Relaxed point defects in Al2SnO5 (Cmcm)

Each is one defect in a periodic cell, named by the atoms that it adds and removes. Nearby atoms may have rearranged, and its site needn't be the most stable one. Unless it was free, the lattice is the bulk crystal's, which may come from another functional.

One interstitial B atom (Al20BO50Sn10, charge +3), loosely relaxed in r2SCAN:
81
Lattice="0 -9.5708 0 0 0 10.0575 -9.0923 -4.7854 0" pbc="T T T"
O -7.273 -13.042 0.333
Al -3.658 -8.24 0.541
Al -0.096 -8.164 0.498
B -7.274 -4.937 0.526
Al -1.797 -3.455 0.541
Al -5.359 -3.379 0.499
O -8.988 -7.65 0.612
O -5.56 -7.651 0.61
Al -7.274 -8.408 0.691
O -1.851 -7.755 0.699
O -3.604 -2.971 0.701
O -7.273 -10.159 1.03
O -3.695 -9.964 1.103
O -1.758 -5.179 1.103
O -8.626 -5.141 1.155
O -5.921 -5.142 1.154
O -9.034 -12.215 2.311
O -5.514 -12.217 2.311
O -3.671 -7.409 2.449
Sn -3.649 -11.35 2.505
O -7.273 -7.581 2.541
Sn -9.06 -6.605 2.537
Sn -5.485 -6.609 2.535
Sn -1.81 -6.565 2.505
O -1.784 -2.622 2.451
Sn -7.273 -11.351 2.59
O -3.656 -9.999 3.932
O -5.446 -5.202 3.901
O -1.798 -5.214 3.932
O -0.009 -0.415 3.903
O -7.273 -9.999 3.954
O -1.8 -7.768 4.305
O -3.655 -2.984 4.304
O -7.274 -12.56 4.357
O -5.45 -7.756 4.38
O -0.005 -2.97 4.381
Al -7.274 -8.298 4.501
Al -3.624 -8.289 4.501
Al -1.831 -3.504 4.5
Al -0.005 -8.298 4.558
Al -5.45 -3.514 4.557
Al -5.442 -6.102 5.519
Al -0.014 -1.317 5.52
Al -7.273 -10.927 5.581
Al -3.639 -10.866 5.573
Al -1.816 -6.08 5.574
O -5.449 -11.441 5.698
O -0.005 -6.654 5.698
O -7.273 -6.638 5.687
O -3.641 -6.619 5.711
O -1.814 -1.834 5.711
O -7.274 -9.214 6.13
O -3.62 -9.155 6.134
O -1.834 -4.369 6.134
O -9.064 -13.988 6.158
O -5.484 -4.418 6.157
Sn -7.275 -7.815 7.449
Sn -3.622 -7.79 7.544
Sn -1.831 -3.005 7.544
O -7.274 -11.708 7.56
Sn -0.032 -7.821 7.559
O -1.82 -6.877 7.575
Sn -5.425 -3.036 7.559
O -3.635 -2.092 7.574
O -9.053 -6.921 7.673
O -5.494 -6.923 7.673
O -3.703 -9.125 8.969
O -0.333 -9.145 9.003
O -7.274 -9.003 9.006
O -5.122 -4.359 9.003
O -1.751 -4.339 8.969
Al -7.273 -10.785 9.339
O -9.05 -11.394 9.411
O -5.496 -11.394 9.41
Al -5.381 -6.094 9.399
Al -0.075 -1.309 9.4
Al -3.641 -10.833 9.518
O -3.618 -6.592 9.459
Al -1.814 -6.048 9.518
O -7.274 -5.902 9.457
O -1.837 -1.808 9.459

One interstitial B atom (Al20BO50Sn10, charge +1), loosely relaxed in r2SCAN:
81
Lattice="0 -9.5708 0 0 0 10.0575 -9.0923 -4.7854 0" pbc="T T T"
Al -9.059 -13.018 0.532
Al -3.489 -8.278 0.522
Al -7.427 -8.163 0.543
Al -1.93 -3.434 0.542
O -1.759 -7.659 0.607
Al -5.442 -3.568 0.643
O -3.731 -2.892 0.587
O -7.208 -12.481 0.681
O -0.098 -2.956 0.672
O -5.418 -8.446 0.907
O -3.089 -9.952 0.998
O -5.448 -5.343 1.056
O -9.043 -5.178 1.077
O -1.86 -5.153 1.095
O -7.104 -9.942 1.207
B -5.708 -9.688 1.441
O -7.289 -7.366 2.349
Sn -3.883 -11.096 2.398
O -3.652 -7.404 2.396
O -9.091 -12.215 2.503
Sn -1.822 -6.53 2.495
O -1.992 -2.577 2.528
Sn -0.124 -1.752 2.495
Sn -7.221 -11.504 2.607
Sn -5.469 -6.55 2.604
O -5.446 -2.951 2.607
O -7.331 -10.019 3.919
O -9.079 -5.167 3.91
O -1.898 -5.159 3.897
O -3.542 -9.963 3.966
O -5.448 -5.22 4.017
O -5.478 -7.791 4.34
O -1.857 -7.707 4.342
O -0.008 -2.963 4.265
O -7.299 -12.551 4.444
Al -1.884 -3.421 4.443
Al -7.318 -8.295 4.509
Al -3.642 -8.278 4.546
Al -0.052 -8.255 4.514
O -3.661 -2.937 4.536
Al -5.412 -3.491 4.552
Al -9.085 -6.049 5.522
Al -1.844 -6.027 5.508
Al -7.309 -10.888 5.58
Al -3.61 -10.891 5.568
Al -5.488 -6.056 5.645
O -5.492 -11.335 5.714
O -7.302 -6.628 5.679
O -3.65 -6.591 5.724
O -0.059 -6.6 5.701
O -1.75 -1.8 5.712
O -7.319 -9.167 6.138
O -0.054 -9.141 6.138
O -1.752 -4.344 6.103
O -3.653 -9.151 6.155
O -5.501 -4.343 6.206
Sn -3.649 -7.768 7.546
Sn -0.034 -7.769 7.545
O -5.491 -6.85 7.528
Sn -1.784 -2.998 7.528
Sn -5.449 -2.892 7.543
O -3.605 -2.102 7.511
O -7.315 -11.66 7.553
Sn -7.281 -7.819 7.553
O -9.039 -6.892 7.657
O -1.843 -6.885 7.691
O -3.639 -9.127 8.934
O -9.015 -13.911 8.958
O -7.391 -9.135 9.024
O -1.931 -4.36 8.952
O -5.509 -4.247 8.984
O -5.45 -11.187 9.3
O -1.804 -1.826 9.326
O -9.043 -11.341 9.442
Al -7.26 -10.887 9.416
Al -5.466 -5.95 9.368
Al -3.568 -10.844 9.46
O -7.168 -6.664 9.495
O -3.779 -6.664 9.471
Al -1.804 -6.06 9.53
Al -0.025 -1.277 9.503

One interstitial B atom (Al20BO50Sn10, charge +2, atomic moments summing to 0.7 μB), loosely relaxed in r2SCAN:
81
Lattice="0 -9.5708 0 0 0 10.0575 -9.0923 -4.7854 0" pbc="T T T"
O -7.273 -13.03 0.327
Al -3.664 -8.236 0.542
Al -0.102 -8.166 0.503
B -7.273 -4.926 0.519
Al -1.791 -3.451 0.542
Al -5.353 -3.38 0.503
O -5.57 -7.65 0.586
O -8.979 -7.649 0.588
Al -7.274 -8.421 0.685
O -1.855 -7.758 0.694
O -3.6 -2.973 0.696
O -7.272 -10.169 1.032
O -3.705 -9.962 1.105
O -1.746 -5.176 1.105
O -8.623 -5.135 1.148
O -5.922 -5.136 1.146
O -9.041 -12.235 2.326
O -5.507 -12.234 2.325
O -3.673 -7.429 2.449
Sn -3.643 -11.351 2.506
O -7.273 -7.617 2.536
Sn -9.054 -6.608 2.538
Sn -5.491 -6.609 2.538
Sn -1.814 -6.566 2.505
O -1.782 -2.641 2.45
Sn -7.273 -11.357 2.593
O -3.659 -9.996 3.931
O -5.437 -5.202 3.906
O -1.797 -5.212 3.931
O -0.017 -0.415 3.906
O -7.275 -10.004 3.96
O -1.801 -7.769 4.315
O -3.654 -2.984 4.313
O -7.274 -12.566 4.372
O -5.45 -7.763 4.396
O -0.005 -2.978 4.394
Al -7.274 -8.301 4.506
Al -3.625 -8.286 4.503
Al -1.831 -3.501 4.501
Al -0.008 -8.299 4.555
Al -5.448 -3.514 4.554
Al -5.442 -6.105 5.525
Al -0.014 -1.32 5.525
Al -7.273 -10.924 5.586
Al -3.638 -10.866 5.569
Al -1.817 -6.081 5.569
O -5.448 -11.435 5.689
O -7.274 -6.628 5.661
O -3.634 -6.62 5.689
O -0.006 -6.65 5.691
O -1.821 -1.834 5.685
O -7.273 -9.213 6.131
O -3.608 -9.157 6.134
O -1.845 -4.372 6.133
O -9.072 -13.987 6.155
O -5.478 -4.416 6.155
Sn -7.275 -7.812 7.461
Sn -3.624 -7.788 7.542
Sn -1.831 -3.004 7.541
O -7.274 -11.698 7.564
Sn -0.032 -7.823 7.56
O -1.82 -6.863 7.577
Sn -5.423 -3.036 7.559
O -3.634 -2.077 7.575
O -9.072 -6.891 7.652
O -5.476 -6.891 7.652
O -3.699 -9.123 8.972
O -0.343 -9.142 9.007
O -7.276 -9.029 9.009
O -5.111 -4.355 9.007
O -1.757 -4.338 8.972
Al -7.273 -10.801 9.347
O -9.055 -11.395 9.424
O -5.491 -11.395 9.424
Al -5.382 -6.091 9.395
O -7.273 -5.88 9.448
Al -0.073 -1.306 9.396
Al -3.639 -10.831 9.523
O -3.617 -6.584 9.481
Al -1.815 -6.046 9.523
O -1.837 -1.8 9.483
